Relaxed crystal structures

LiAlS2 (I-42d), relaxed in PBE0:
{"group": "I-42d", "cell": {"a": 5.567, "c": 10.227}, "sites": [["Li", "4a", 0, 0, 0], ["Al", "4b", 0, 0, 0.5], ["S", "8d", 0.2779, 0.25, 0.125]]}
